Monoclinic Lu4O4HF3 from first principles

This crystal was derived from AcOH (R-3m; itself a constructed crystal) by replacing Ac by Lu, then replacing 75% of the H by F in an ordered pattern.

How was it computed?
The geometry is from HSE06 (our DFT code, 420 eV cutoff) under symmetry constraints. Single-point runs followed with mBJ (VASP). Values from r2SCAN (our DFT code) and the machine-learned potential SevenNet-l3i5 follow a separate relaxation.

Computing times, on virtual CPUs of a shared AMD EPYC server
Method | k-points | One run
HSE06 (our DFT code) | 4×3×3 | 2.5 min on 1 CPU
r2SCAN (our DFT code) | 7×4×4 | 1.9 min on 1 CPU
mBJ (VASP) | 7×4×4 | not given
OFR2 (VASP) | 7×4×4 | not given
HSE06+BSE (VASP) | 6×4×4 | not given
SevenNet-l3i5 | n/a | under 1 s on 1 CPU
One run is the wall time to compute the 12-atom cell from scratch, at fixed geometry with those k-points, plus any analysis of its bands, orbitals and charges, which differs between methods. Semilocal runs correct the energies, forces and stresses of HSE06 (our DFT code) for a coarse k-mesh, and a single run's time leaves them out. The time of a method with +BSE in its name includes its semilocal bands and screening, but not the run whose gap it borrows.

The HSE06 k-mesh is coarse, which can put its gap about 0.05 eV off.

Where are the atoms?
The crystal is monoclinic (Pm). Its primitive cell in POSCAR format:
Lu4O4HF3
1.0
1.8605 3.2224 0
5.5869 -3.2256 0.002
1.8607 -1.0743 -6.2017
F H O Lu
3 1 4 4
Direct
0 0.3592 0.8938
0.5 0.8775 0.8956
0 0.6297 0.1018
0.5 0.1289 0.1205
0.5 0.6229 0.6391
0 0.1196 0.6333
0.5 0.3809 0.3632
0 0.878 0.3604
0.5 0.7445 0.2748
0 0.2393 0.2738
0.5 0.2591 0.7208
0 0.7604 0.7229

What is known of its stability?
At 0 K, HSE06 finds no imaginary vibration at the zone centre. Its HSE06 energy of mixing from LuOH and LuOF in the R-3m structure is +7 meV/atom.

What does the calculation predict?
Band gap (eV): HSE06 gives 5.87, r2SCAN gives 4.82, mBJ gives 6.71
Formation energy (eV/atom): HSE06 gives −3.558, r2SCAN gives −3.712, SevenNet-l3i5 gives −3.512
Volume per atom (Å³): HSE06 gives 12.41, r2SCAN gives 12.26, SevenNet-l3i5 gives 12.35
Bulk modulus (GPa): SevenNet-l3i5 gives 138
Shear modulus (GPa): SevenNet-l3i5 gives 61
Debye temperature from elasticity (K): SevenNet-l3i5 gives 371

In HSE06 the gap is indirect.